Relaxed structures: amorphous As5Se73Te22

A learned potential made each cell by melting and quenching, and DFT then relaxed it at 0 K.

A cell of the glass, with its volume free (As4Se72Te22), relaxed in r2SCAN+rVV10:
98
Lattice="14.7046 0 0 0 14.7046 0 0 0 14.7046" pbc="T T T"
Se 9.526 2.37 0.196
Te 13.647 2.037 0.312
Te 9.602 6.436 0.29
Se 3.954 10.756 0.591
Se 13.051 12.808 0.633
Te 5.815 7.216 0.656
Se 8.635 9.529 0.983
Te 2.363 8.848 1.256
Se 8.019 14.291 1.278
Se 1.698 4.277 1.42
Se 2.291 0.645 1.523
Se 6.179 0.993 1.709
Se 11.088 12.016 1.725
Se 0.202 10.016 1.941
Te 13.117 5.687 2.237
As 0.667 2.236 2.313
Se 10.965 6.991 2.476
Se 5.086 11.537 2.458
Te 9.286 3.014 2.742
Se 5.997 4.526 2.718
Te 7.184 9.911 2.92
Se 11.688 2.165 3.265
Se 2.413 5.372 3.37
Se 11.093 13.493 3.574
Se 5.184 0.217 3.677
Se 2.112 12.309 3.703
Se 4.213 4.045 4.136
Te 7.692 6.124 4.081
Se 7.719 12.213 4.143
Se 12.872 4.017 4.152
Se 10.931 9.832 4.194
Te 3.805 8.741 4.604
Se 1.872 10.359 5.054
Se 5.929 1.681 5.354
Se 9.016 4.407 5.369
Se 2.466 13.896 5.374
Te 14.688 0.307 5.461
Se 9.599 8.53 5.615
Se 13.948 11.98 5.622
Se 1.156 2.653 5.721
Te 11.197 11.953 5.788
Te 8.36 0.983 5.886
Se 6.267 6.725 6.02
Te 11.739 0.904 6.184
Te 11.216 6.546 6.223
Te 5.7 9.739 6.322
Se 8.467 11.721 6.285
Se 4.978 12.222 6.453
Se 13.101 8.254 6.731
Se 2.546 2.165 7.551
Te 2.937 6.932 7.587
As 14.224 12.99 7.779
Se 7.936 14.566 8.134
Se 12.053 14.027 8.227
Te 11.71 9.834 8.272
Te 3.093 12.523 8.357
Se 12.541 4.587 8.47
Se 4.895 8.036 8.501
Se 1.316 8.736 8.495
Se 10.653 3.246 8.668
Se 8.051 8.847 9.209
Se 14.393 7.266 9.266
Se 13.697 11.031 9.321
Te 1.651 3.748 9.38
Se 7.53 1.747 9.534
Se 13.999 2.933 9.619
Se 5.265 11.87 9.647
Se 8.901 6.699 9.738
Se 5.186 1.928 9.781
Se 9.638 11.945 9.834
Se 7.078 5.339 10.199
Se 0.321 14.298 10.683
Se 1.621 12.379 10.779
Se 10.307 3.411 11.024
Se 8.317 10.356 10.988
Se 4.595 0.174 11.281
Se 0.901 6.491 11.254
Se 11.456 12.496 11.301
Se 11.788 1.716 11.734
Se 5.164 8.168 11.653
Se 4.656 11.67 11.892
Se 3.374 9.71 11.972
Te 7.715 14.5 12.137
Se 13.678 13.861 12.546
Se 7.114 4.739 12.567
Te 13.548 5.841 12.555
Te 10.492 14.403 12.839
Se 4.962 4.248 13.121
Se 0.795 2.522 13.343
Se 6.619 8.752 13.335
Se 4.193 0.955 13.479
As 1.856 0.406 13.832
Se 12.356 9.485 13.939
Se 10.737 4.332 14.191
Se 3.901 6.204 14.174
Se 7.371 12.935 14.161
Se 13.642 7.547 14.415
As 14.262 10.897 14.487

A cell of the glass, with its volume free (As6Se74Te22), relaxed in r2SCAN+rVV10:
102
Lattice="14.8162 0 0 0 14.8162 0 0 0 14.8162" pbc="T T T"
Se 7.367 2.656 0.141
Te 0.154 3.396 0.118
Se 4.478 5.112 0.161
Te 12.304 3.038 0.413
Te 7.168 6.669 0.584
Se 6.838 13.442 0.828
Te 10.975 11.769 0.893
Se 14.108 9.075 1.036
Se 8.384 4.393 1.29
Se 11.044 7.028 1.276
Se 11.195 14.321 1.272
Se 14.808 6.896 1.411
Se 2.839 0.549 1.739
Se 3.959 8.77 1.694
Se 3.536 2.639 2.183
As 9.483 8.68 2.174
Se 0.226 13.161 2.417
Te 1.77 11.094 2.642
Se 5.892 12.554 2.764
Te 9.169 14.794 2.769
Se 12.405 2.325 2.928
Se 8.084 7.092 3.261
Se 10.161 2.383 3.445
Se 13.566 6.306 3.365
Te 2.973 6.994 3.432
Se 1.335 0.05 3.542
Se 6.825 2.498 3.515
Te 6.972 10.357 3.475
Se 10.855 9.475 4.001
Te 9.634 11.779 4.013
Se 0.294 9.591 4.131
Se 5.441 0.775 4.321
Se 12.274 12.486 4.381
Se 0.539 3.39 4.549
Se 5.868 4.433 4.554
Se 10.579 5.31 4.732
Te 0.471 5.886 5.253
Se 3.729 8.221 5.46
Se 11.8 14.5 5.49
As 6.775 14.207 5.82
Se 2.306 2.656 5.911
Se 13.89 0.486 6.216
Te 8.931 6.783 6.173
Te 1.464 9.277 6.347
Se 11.797 4.146 6.369
Se 8.287 1.177 6.579
Se 6.722 4.561 6.689
Se 4.45 11.774 7.121
Te 8.449 10.148 7.249
Se 4.813 14.114 7.28
Se 11.325 11.97 7.572
Se 12.296 6.004 7.702
Te 5.24 2.609 7.826
Se 6.806 8.453 7.946
Se 2.376 5.595 8.021
Se 1.623 3.357 8.086
Se 1.112 12.928 8.253
Se 14.276 14.645 8.427
Se 10.084 6.297 8.474
Se 10.804 9.832 8.453
Se 7.804 12.354 8.569
Se 8.44 0.739 8.844
Se 4.545 5.95 8.989
Se 3.163 9.343 9.244
As 5.05 10.865 9.304
Se 13.783 10.046 9.39
Se 11.232 13.385 9.507
Se 6.777 2.403 9.756
As 0.755 11.5 10.192
Te 11.073 2.49 10.417
As 9.307 12.247 10.488
Te 4.644 14.775 10.706
Se 3.735 12.375 10.81
Te 4.059 7.547 10.881
Se 7.772 9.111 11.086
Te 0.531 1.667 11.298
Se 1.224 4.097 11.339
Se 8.115 6.791 11.261
Se 14.616 13.351 11.511
Se 8.003 14.01 11.519
Se 10.492 7.17 11.633
Se 3.522 3.781 11.735
Se 12.556 4.09 11.749
Te 13.354 8.918 11.655
Se 11.457 0.498 11.947
Se 0.707 7.708 12.012
Se 8.557 2.462 12.897
Se 11.165 5.472 13.062
Te 2.001 9.881 13.145
Se 4.889 0.234 13.18
Se 6.002 5.725 13.223
Se 8.315 9.913 13.235
Se 11.235 11.948 13.152
As 9.423 0.231 13.253
Te 5.473 12.294 13.649
Te 13.703 12.527 13.709
Se 0.763 1.181 13.866
Se 3.483 3.174 14.052
Se 6.312 9.806 14.416
Se 2.932 7.895 14.585
Se 12.047 8.605 14.702
Se 3.199 11.915 14.677

A cell of the glass, with its volume free (As4Se72Te22), relaxed in r2SCAN+rVV10:
98
Lattice="14.5657 0 0 0 14.5657 0 0 0 14.5657" pbc="T T T"
Se 10.941 1.228 0.029
Te 3.817 7.365 0.114
As 5.082 0.614 0.249
Se 7.065 5.139 0.198
Te 7.761 11.877 0.27
Se 0.464 11.94 0.38
As 8.32 9.309 0.592
Se 2.653 0.35 0.669
Se 10.514 4.569 1.219
Se 4.969 5.182 1.176
Se 13.563 13.581 1.184
Se 14.36 3.162 1.33
As 2.573 12.67 1.407
Se 13.898 7.69 1.531
Te 8.174 3.427 1.929
Te 10.985 6.892 2.084
Se 5.705 1.818 2.182
Te 1.849 4.421 2.408
Se 7.142 8.531 2.455
Te 4.591 9.432 2.494
Se 8.085 12.718 2.613
Se 13.597 1.842 3.059
As 5.72 12.914 3.144
Se 0.979 7.687 3.196
Se 12.433 11.19 3.22
Se 1.909 9.792 3.449
Se 9.781 1.769 3.707
Se 2.566 2.748 4.056
Te 4.754 6.357 4.085
Se 0.742 12.661 4.221
Se 11.463 12.986 4.345
Se 5.172 11.032 4.508
Te 12.021 3.238 4.563
Se 10.938 6.348 4.74
Se 12.63 9.55 4.931
Se 6.222 14.551 4.891
Se 5.347 4.073 5.057
Se 2.462 13.997 5.086
Se 10.464 8.627 5.152
Se 14.177 4.842 5.259
Se 7.621 4.664 5.573
Te 13.45 14.083 5.648
Te 8.696 2.359 5.979
Se 1.141 3.35 6.09
Se 4.202 7.555 6.331
Se 1.95 6.953 6.597
Se 8.662 12.285 6.705
Se 11.234 0.715 6.891
Se 6.524 13.288 6.855
Se 0.557 9.974 7.102
Se 2.61 13.654 7.402
Se 6.781 9.109 7.643
Te 13.085 11.588 7.618
Se 12.828 7.256 7.941
Se 3.782 11.684 7.91
Se 2.107 5.063 7.965
Se 11.025 5.737 7.992
Se 8.662 7.779 8.148
Se 5.013 1.78 8.285
Se 14.529 1.06 8.407
Te 10.217 13.489 8.377
Se 13.259 3.009 8.641
Te 7.722 5.011 8.567
Se 2.067 10.235 8.825
Se 7.224 2.319 8.89
Te 11.62 9.179 9.164
Se 14.416 12.387 9.717
Te 5.421 9.52 9.787
Se 3.645 2.83 9.862
Se 7.225 12.187 10.007
Te 10.202 1.897 10.202
Se 0.193 3.992 10.207
Se 13.464 14.437 10.204
Te 2.418 6.839 10.264
Se 11.734 5.618 10.535
Se 4.944 7.093 10.455
Se 13.458 8.851 11.009
Se 7.971 5.187 11.222
Te 8.428 8.448 11.321
Se 8.908 11.003 11.269
Se 5.777 13.456 11.375
Se 10.138 4.269 11.617
Se 3.79 12.236 11.691
Se 8.32 1.284 11.774
Se 3.323 1.504 11.777
Se 2.361 5.127 12.11
Se 14.013 3.024 12.225
Se 13.316 10.54 12.557
Te 12.963 5.23 13.152
Se 4.672 2.576 13.429
Se 6.898 8.495 13.399
Se 9.335 14.484 13.463
Se 2.272 9.586 13.756
Se 13.017 0.448 13.866
Se 11.279 7.488 13.924
Te 11.196 10.015 13.999
Te 0.979 6.342 14.056
Te 4.121 11.244 14.099

A cell of the glass, with its volume free (As6Se74Te22), relaxed in r2SCAN+rVV10:
102
Lattice="14.7843 0 0 0 14.7843 0 0 0 14.7843" pbc="T T T"
Te 11.125 7.455 0.05
Te 3.629 3.313 0.339
Se 1.954 0.058 0.464
Se 5.999 14.009 0.552
Se 11.687 9.789 0.832
Te 7.954 5.237 0.862
Se 5.95 2.588 1.031
As 10.909 14.649 1.09
Te 11.627 3.565 1.324
Se 8.844 7.64 1.314
Te 0.555 9.758 1.389
Se 4.404 8.872 1.575
Se 9.614 1.766 1.676
Te 13.58 5.761 1.832
Se 2.416 13.193 2.008
Se 0.301 12.096 2.287
Te 2.631 6.767 2.405
Se 6.087 5.657 2.706
Se 6.128 7.973 2.936
Te 7.733 11.094 2.952
Se 12.338 14.379 3.078
Te 0.958 4.483 3.241
Se 13.745 1.45 3.303
Se 5.47 12.283 3.292
Se 4.41 1.279 3.503
Se 10.474 4.442 3.459
Se 1.259 8.547 3.632
Se 11.795 6.245 3.974
Se 11.478 9.201 4.107
Se 3.84 10.746 4.094
Se 9.35 12.597 4.071
Se 6.492 0.595 4.442
Se 12.347 11.369 4.6
Se 2.812 0.303 4.892
Se 7.411 2.642 5.02
Se 12.72 2.378 5.277
Se 0.248 13.12 5.62
Se 14.387 10.879 5.814
Te 0.201 5.608 5.859
Se 10.017 8.648 5.879
Se 3.256 11.418 6.275
Se 14.506 3.106 6.529
Se 2.683 7.927 6.572
Te 9.935 14.614 6.572
Te 9.977 11.795 6.739
Te 4.22 5.754 6.752
Se 2.73 1.658 6.86
As 4.358 9.483 7.243
Te 6.142 3.136 7.26
Se 7.49 11.047 7.329
Se 11.873 8.442 7.454
Se 0.28 14 7.848
Se 9.962 2.908 7.947
Se 6.319 12.937 8.099
Se 11.661 0.197 8.344
Te 8.241 4.689 8.267
Se 3.892 0.418 8.392
Se 12.329 5.035 8.418
Se 5.79 6.834 8.392
Se 14.376 6.248 8.535
Se 2.259 13.346 8.815
Te 2.015 4.484 9.276
Se 10.809 8.384 9.46
Se 3.69 9.922 9.584
Se 10.142 11.552 9.575
Te 9.4 0.968 9.789
Se 1.81 8.524 9.81
Se 14.259 10.416 10.028
Se 4.451 3.788 10.086
Se 11.038 5.952 10.095
Se 5.622 12.622 10.287
Te 12.416 12.308 10.384
Se 5.183 5.955 10.607
Se 1.018 1.089 10.8
Se 6.436 8.85 11.072
Se 8.001 2.676 11.249
Se 0.746 3.368 11.239
Se 0.676 11.849 11.407
Se 3.158 0.665 11.804
Se 11.791 3.106 11.77
Se 7.159 13.692 11.908
As 2.211 7.777 12.137
Se 8.559 8.5 12.053
Se 10.288 14.638 12.121
As 12.461 0.833 12.244
Se 9.127 10.782 12.323
Te 13.671 5.916 12.659
As 9.705 3.006 12.993
Se -0.001 8.175 13.024
Se 3.175 9.806 13.041
Se 9.48 5.375 13.086
Te 12.069 11.009 13.11
Se 2.752 13.72 13.253
Se 6.5 5.329 13.444
Te 6.446 1.111 13.612
Te 5.41 8.77 13.633
Se 14.534 11.714 13.667
As 6.325 12.227 13.751
Se 4.296 5.66 14.182
Se 14.735 4.497 14.481
Se 12.841 0.681 14.646
Se 8.434 11.337 14.603

A cell of the glass, with its volume free (As4Se72Te22), relaxed in r2SCAN+rVV10:
98
Lattice="14.5719 0 0 0 14.5719 0 0 0 14.5719" pbc="T T T"
Te 11.469 3.554 0.19
Se 14.265 8.761 0.386
Se 10.385 8.681 0.59
Se 8.915 10.5 0.576
Se 2.42 1.351 0.817
Se 3.646 11.845 0.899
Te 7.847 14.141 1.328
Te 13.271 10.748 1.703
Te 5.047 8.982 1.863
Se 5.707 6.52 2.088
Te 8.254 6.127 2.212
Se 11.11 5.255 2.396
Se 14.338 5.759 2.446
Te 1.981 7.095 2.456
Se 4.109 13.413 2.524
As 3.94 3.949 2.719
Se 2.118 2.321 2.954
Se 10.44 12.805 2.96
Se 7.698 2.44 3.152
Se 13.34 0.679 3.263
Se 11.034 0.502 3.391
Se 5.444 2.198 3.607
Se 12.24 9.225 3.559
Se 10.745 3.88 4.298
Se 9.035 8.551 4.339
As 5.124 12.018 4.259
Te 14.349 4.305 4.525
Se 8.879 12.208 4.67
Se 8.478 4.042 4.842
Se 3.59 5.181 4.76
Se 1.621 8.349 5.225
Se 13.592 10.41 5.157
Se 5.869 14.097 5.234
Se 14.008 0.895 5.506
Se 3.187 11.389 5.461
Te 1.203 13.362 5.45
Te 5.152 8.462 5.574
Se 7.432 7.424 5.657
Se 9.692 10.351 5.827
Se 13.121 5.91 6.057
Se 2.83 0.716 6.163
Se 4.651 3.822 6.451
Se 9.311 0.973 6.956
Te 0.44 7.408 7.118
Se 13.178 9.567 7.204
Se 5.782 10.515 7.191
Se 10.845 7.408 7.799
Se 11.85 13.323 7.831
Te 6.059 13.619 7.82
Te 7.149 1.673 8.047
As 9.46 13.355 8.016
Se 9.061 5.946 8.075
Se 3.123 4.202 8.174
Se 3.543 0.372 8.27
Se 14.004 3.47 8.257
Te 7.827 9.865 8.593
Se 0.357 12.544 8.592
Se 3.448 6.524 8.73
Se 14.41 1.266 8.869
Se 5.805 6.678 8.853
Te 2.736 11.6 8.89
Se 9.898 3.995 9.14
Se 12.342 0.349 9.566
Se 11.012 8.795 9.795
Se 2.166 9.385 9.769
Se 0.456 4.437 10.229
Se 9.27 13.812 10.376
Se 14.106 6.539 10.677
Te 6.768 13.254 10.792
Se 6.687 9.61 10.857
Se 14.083 12.557 10.876
Se 6.499 7.197 11
Se 4.62 1.626 11.342
Se 9.078 4.214 11.333
Se 3.505 12.617 11.315
Te 4.265 4.145 11.468
Se 10.456 7.377 11.53
As 12.125 5.53 11.624
Te 7.572 2.147 11.814
Te 2.386 0.251 12.014
Se 11.996 2.267 12.376
Te 0.749 10.872 12.386
Se 13.342 9.199 12.849
Se 3.026 8.225 13.12
Se 9.464 11.525 13.097
Te 13.855 0.947 13.419
Se 1.247 2.7 13.853
Se 4.966 4.646 13.854
Se 12.802 5.598 13.941
Se 5.167 8.856 13.859
Se 5.455 12.274 13.876
Te 11.223 13.183 13.868
Se 7.228 3.372 13.96
Se 9.611 0.568 14.339
Te 2.403 6.087 14.347
Se 0.175 12.433 14.273
Se 5.887 14.522 14.291
Se 8.993 6.912 14.463

A cell of the glass, with its volume free (As6Se74Te22), relaxed in r2SCAN+rVV10:
102
Lattice="14.8812 0 0 0 14.8812 0 0 0 14.8812" pbc="T T T"
Te 7.977 2.182 0.119
Se 12.7 3.826 0.495
Se 6.057 12.515 0.59
Se 7.239 6.288 0.789
Se 0.811 0.786 1.332
Se 3.951 6.919 1.276
Se 9.426 6.521 1.628
Se 14.773 4.082 1.664
Se 3.22 10.608 1.75
Se 12.572 7.065 1.903
Se 8.558 10.124 1.864
Se 2.093 13.841 2.016
Te 3.371 4.553 2.121
Te 11.287 0.783 2.327
Se 10.037 3.064 2.273
Se 13.181 13.027 2.306
Te 1.541 8.795 2.378
Se 12.984 10.573 2.414
Te 7.013 14.004 2.376
Se 5.226 0.894 2.844
Se 5.162 10.344 3.103
As 14.251 5.827 3.192
Se 9.167 8.236 3.24
Se 8.105 2.405 3.509
Se 14.731 10.018 3.829
Se 3.355 14.731 3.804
Te 6.38 4.503 3.858
Te 14.598 13.479 4.345
Te 4.299 6.48 4.507
Se 12.491 4.858 4.597
As 5.089 12.076 4.786
Te 11.73 7.915 4.96
Se 2.878 2.886 5.416
Se 14.238 1.668 5.529
Se 11.631 10.466 5.493
Se 10.607 1.414 5.57
Se 8.22 5.359 5.566
Se 6.954 10.87 5.753
Se 3.015 11.292 5.806
Se 2.622 5.171 5.954
Te 7.525 7.787 6.046
Se 12.94 13.302 6.303
Se 13.92 7.426 6.446
Te 13.889 4.007 6.543
Se 4.648 2.011 6.638
Se 2.297 13.438 6.594
As 12.518 0.734 6.884
Se 8.167 12.567 6.856
Se 9.052 1.017 7.294
Se 14.427 9.534 7.398
Se 10.786 10.482 7.66
Se 10.081 6.804 8.07
Se 7.237 4.168 8.192
Se 6.602 7.77 8.411
Se 9.281 3.058 8.458
Te 0.867 12.785 8.614
Te 3.46 9.717 8.832
Se 3.799 5.228 8.895
Te 3.695 1.455 9.019
Se 2.087 3.601 9.024
Se 12.764 9.76 8.99
Te 7.034 12.623 9.138
Te 12.499 6.517 9.349
Se 6.204 0.107 9.366
Se 14.321 1.433 9.471
As 8.559 7.277 9.819
Se 2.9 11.993 9.896
Se 0.335 7.081 10.041
Se 12.177 2.291 10.097
Se 8.996 9.632 10.397
Te 6.523 3.242 10.555
Se 4.759 5.102 11.029
Se 12.661 4.305 11.084
Se 3.453 8.539 11.062
Se 0.674 1.777 11.472
Se 5.63 9.587 11.524
Se 14.011 12.479 11.516
Se 11.33 7.029 11.647
Se 11.061 9.357 11.698
Se 8.461 4.515 11.922
Te 0.24 10.182 11.968
Te 0.67 5.691 12.083
Se 8.826 13.349 12.589
Se 9.475 2.694 12.955
Te 6.319 13.535 12.999
Se 14.057 0.925 13.051
Se 2.177 13.484 13.115
Te 5.767 1.339 13.522
Se 7.355 7.317 13.56
Se 13.564 9.285 13.635
As 14.707 13.558 13.627
Se 6.181 9.451 13.732
Se 2.132 11.232 13.679
Se 3.636 6.827 13.847
Se 1.317 7.52 13.762
Se 2.852 3.785 14.442
Se 11.41 11.717 14.5
Se 12.717 6.024 14.619
Te 9.819 9.698 14.571
Se 11.341 0.289 14.691
Se 2.712 1.493 14.832
As 9.716 13.389 14.862
